Relaxed structures: R-3m KSmS2(10-14) on P63/mmc MoTe2(0001)

3 cells of KSmS2(10-14) on 10 of MoTe2(0001), with [3-2-1-1] along [5-4-10]; the film is strained by +4.2% and −2.6% in the plane and +0.0% along its normal. The learned potential PET-MAD placed the film on the substrate, for up to three pairs of terminations. DFT then relaxed up to 6 Å on each side of the interface, with the rest of the substrate held and the rest of the film rigid, and the same atoms of each slab alone.

The interface (21 K, 40 Mo, 42 S, 21 Sm and 80 Te atoms), relaxed in r2SCAN+rVV10:
204
Lattice="-1.7729 9.2123 0 -10.6375 -6.1415 0 0 0 60.48" pbc="T T F"
Te -8.87 -5.118 7.193
Te -10.642 -2.047 7.193
Te -7.097 -2.047 7.193
Te -3.551 -2.047 7.193
Te -8.87 1.024 7.193
Te -5.324 1.024 7.193
Te -1.778 1.024 7.193
Te -7.097 4.094 7.193
Te -3.551 4.094 7.193
Te -1.778 7.165 7.193
Mo -10.644 -4.094 8.983
Mo -7.099 -4.094 8.983
Mo -8.871 -1.023 8.983
Mo -5.326 -1.023 8.983
Mo -1.78 -1.023 8.983
Mo -10.644 2.048 8.983
Mo -7.099 2.048 8.983
Mo -3.553 2.048 8.983
Mo -5.326 5.119 8.983
Mo -1.78 5.119 8.983
Te -8.87 -5.118 10.777
Te -10.643 -2.047 10.777
Te -7.098 -2.047 10.777
Te -3.552 -2.047 10.777
Te -8.87 1.024 10.777
Te -5.325 1.024 10.777
Te -1.779 1.024 10.777
Te -7.098 4.094 10.777
Te -3.552 4.094 10.777
Te -1.779 7.165 10.777
Te -10.637 -4.094 14.254
Te -7.092 -4.094 14.254
Te -8.865 -1.024 14.254
Te -5.319 -1.024 14.254
Te -1.773 -1.024 14.254
Te -10.637 2.047 14.254
Te -7.092 2.047 14.254
Te -3.546 2.047 14.254
Te -5.319 5.118 14.254
Te -1.773 5.118 14.254
Mo -8.865 -5.118 16.05
Mo -10.637 -2.047 16.05
Mo -7.092 -2.047 16.05
Mo -3.546 -2.047 16.05
Mo -8.865 1.024 16.05
Mo -5.319 1.024 16.05
Mo -1.773 1.024 16.05
Mo -7.092 4.094 16.05
Mo -3.546 4.094 16.05
Mo -1.773 7.165 16.05
Te -10.637 -4.094 17.845
Te -7.092 -4.094 17.845
Te -8.865 -1.024 17.845
Te -5.319 -1.024 17.845
Te -1.773 -1.024 17.845
Te -10.637 2.047 17.845
Te -7.092 2.047 17.845
Te -3.546 2.047 17.845
Te -5.319 5.118 17.845
Te -1.773 5.118 17.845
Te -8.865 -5.118 21.374
Te -10.637 -2.047 21.374
Te -7.092 -2.047 21.374
Te -3.546 -2.047 21.374
Te -8.865 1.024 21.374
Te -5.319 1.024 21.374
Te -1.773 1.024 21.374
Te -7.092 4.094 21.374
Te -3.546 4.094 21.374
Te -1.773 7.165 21.374
Mo -10.637 -4.094 23.169
Mo -7.092 -4.094 23.169
Mo -8.865 -1.024 23.169
Mo -5.319 -1.024 23.169
Mo -1.773 -1.024 23.169
Mo -10.637 2.047 23.169
Mo -7.092 2.047 23.169
Mo -3.546 2.047 23.169
Mo -5.319 5.118 23.169
Mo -1.773 5.118 23.169
Te -8.865 -5.118 24.965
Te -10.637 -2.047 24.965
Te -7.092 -2.047 24.965
Te -3.546 -2.047 24.965
Te -8.865 1.024 24.965
Te -5.319 1.024 24.965
Te -1.773 1.024 24.965
Te -7.092 4.094 24.965
Te -3.546 4.094 24.965
Te -1.773 7.165 24.965
Te -7.091 -4.087 28.43
Te -8.862 -1.026 28.448
Te -7.084 2.038 28.439
Te -10.631 -4.083 28.458
Te -5.3 -1.018 28.451
Te -1.763 -1.017 28.47
Te -10.641 2.039 28.455
Te -3.526 2.052 28.459
Te -5.312 5.125 28.45
Te -1.774 5.12 28.469
Mo -7.079 -2.043 30.236
Mo -8.856 1.017 30.237
Mo -5.304 1.032 30.242
Mo -10.624 4.099 30.233
Mo -7.101 4.093 30.216
Mo -10.628 -2.039 30.258
Mo -3.54 -2.044 30.257
Mo -1.753 1.034 30.262
Mo -3.555 4.093 30.253
Mo -1.775 7.163 30.265
Te -10.595 -4.082 32.047
Te -7.083 -4.087 32.024
Te -8.841 -1.026 32.04
Te -5.316 -1.012 32.035
Te -10.619 2.051 32.029
Te -7.086 2.055 32.018
Te -5.353 5.108 32.033
Te -1.77 -1.012 32.057
Te -3.529 2.05 32.05
Te -1.782 5.104 32.052
S -6.593 -2.082 35.334
S -10.705 -1.058 35.345
K -3.775 -0.238 35.348
K -7.932 0.762 35.355
K -12.072 1.787 35.368
S -4.194 6.133 35.351
Sm -9.095 -3.276 35.595
S -1.043 1.533 35.65
S -5.157 2.579 35.63
S -9.283 3.582 35.629
Sm -2.582 3.908 35.603
Sm -6.712 4.938 35.599
S -9.132 -3.365 38.288
S -2.629 3.808 38.295
S -6.764 4.833 38.291
K -6.356 -1.573 38.429
K -10.485 -0.552 38.435
Sm -1.055 1.453 38.413
Sm -5.188 2.48 38.407
Sm -9.323 3.5 38.405
K -3.987 6.618 38.44
S -3.598 0.178 38.596
S -7.728 1.202 38.595
S -11.864 2.224 38.597
S -1.053 1.49 41.224
S -5.19 2.513 41.224
S -9.326 3.537 41.224
K -8.923 -2.89 41.402
Sm -3.602 0.182 41.401
Sm -7.739 1.205 41.401
Sm -11.876 2.229 41.401
K -2.422 4.275 41.402
K -6.559 5.299 41.402
S -6.154 -1.127 41.579
S -10.291 -0.103 41.579
S -3.79 7.062 41.579
S -3.65 0.17 44.209
S -7.787 1.193 44.209
S -11.924 2.217 44.209
Sm -6.199 -1.138 44.386
Sm -10.336 -0.115 44.386
K -0.883 1.931 44.386
K -5.019 2.955 44.386
K -9.156 3.978 44.386
Sm -3.835 7.05 44.386
S -8.751 -2.447 44.563
S -2.25 4.718 44.563
S -6.387 5.742 44.563
S -6.247 -1.151 47.193
S -10.384 -0.127 47.193
S -3.883 7.038 47.193
Sm -8.797 -2.459 47.37
K -3.48 0.611 47.37
K -7.617 1.635 47.37
K -11.754 2.658 47.37
Sm -2.296 4.706 47.37
Sm -6.433 5.73 47.37
S -0.711 2.374 47.547
S -4.848 3.398 47.547
S -8.985 4.421 47.547
S -8.808 -2.461 50.105
S -2.307 4.704 50.105
S -6.444 5.728 50.105
K -6.042 -0.68 50.303
K -10.179 0.344 50.303
Sm -0.705 2.445 50.295
Sm -4.842 3.468 50.295
Sm -8.979 4.492 50.295
K -3.678 7.509 50.303
S -3.255 1.153 50.39
S -7.391 2.176 50.39
S -11.528 3.2 50.39
Sm -3.301 1.04 53.007
Sm -7.438 2.064 53.007
S -0.744 2.351 53.02
Sm -11.575 3.088 53.007
S -4.881 3.374 53.02
S -9.018 4.398 53.02
K -8.607 -1.944 53.354
S -5.79 -0.065 53.379
S -9.927 0.959 53.379
K -2.106 5.221 53.354
K -6.243 6.245 53.354
S -3.426 8.124 53.379

The strained slab of R-3m KSmS2(10-14) alone (21 K, 42 S and 21 Sm atoms), relaxed in r2SCAN+rVV10:
84
Lattice="-1.7729 9.2123 0 -10.6375 -6.1415 0 0 0 32" pbc="T T F"
S -6.563 -2.023 6.921
S -10.7 -0.999 6.922
K -3.765 -0.202 6.923
K -7.904 0.821 6.923
K -12.041 1.844 6.925
S -4.199 6.166 6.921
S -0.993 1.607 7.236
S -5.13 2.631 7.236
S -9.266 3.654 7.236
Sm -9.064 -3.187 7.261
Sm -2.564 3.978 7.261
Sm -6.7 5.002 7.261
S -9.112 -3.304 9.934
S -2.611 3.861 9.934
S -6.748 4.885 9.934
K -6.333 -1.514 10.044
K -10.47 -0.49 10.045
Sm -1.035 1.5 10.02
Sm -5.172 2.523 10.02
Sm -9.309 3.547 10.02
K -3.969 6.675 10.044
S -3.575 0.232 10.201
S -7.711 1.255 10.201
S -11.848 2.279 10.201
S -1.031 1.558 12.84
S -5.168 2.582 12.84
S -9.304 3.605 12.84
K -8.901 -2.822 13.017
Sm -3.58 0.25 13.017
Sm -7.717 1.274 13.017
Sm -11.854 2.297 13.017
K -2.4 4.343 13.017
K -6.537 5.367 13.017
S -6.132 -1.059 13.194
S -10.269 -0.035 13.194
S -3.768 7.13 13.194
S -3.628 0.238 15.825
S -7.765 1.261 15.825
S -11.902 2.285 15.825
Sm -6.177 -1.07 16.001
Sm -10.314 -0.047 16.001
K -0.861 2 16.002
K -4.997 3.023 16.002
K -9.134 4.047 16.002
Sm -3.813 7.118 16.001
S -8.729 -2.379 16.179
S -2.228 4.786 16.179
S -6.365 5.81 16.179
S -6.225 -1.082 18.809
S -10.362 -0.059 18.809
S -3.861 7.106 18.809
Sm -8.774 -2.391 18.986
K -3.458 0.679 18.986
K -7.595 1.703 18.986
K -11.732 2.726 18.986
Sm -2.274 4.775 18.986
Sm -6.411 5.798 18.986
S -0.689 2.442 19.163
S -4.826 3.466 19.163
S -8.962 4.489 19.163
S -8.786 -2.393 21.72
S -2.285 4.772 21.72
S -6.422 5.796 21.72
K -6.02 -0.612 21.919
K -10.157 0.412 21.919
Sm -0.683 2.513 21.911
Sm -4.82 3.536 21.911
Sm -8.957 4.56 21.911
K -3.656 7.577 21.919
S -3.233 1.221 22.006
S -7.369 2.245 22.006
S -11.506 3.268 22.006
Sm -3.279 1.109 24.623
Sm -7.416 2.132 24.623
S -0.722 2.419 24.636
Sm -11.553 3.156 24.623
S -4.859 3.442 24.636
S -8.996 4.466 24.636
K -8.584 -1.876 24.97
S -5.768 0.003 24.995
S -9.905 1.027 24.995
K -2.084 5.289 24.97
K -6.221 6.313 24.97
S -3.404 8.192 24.995
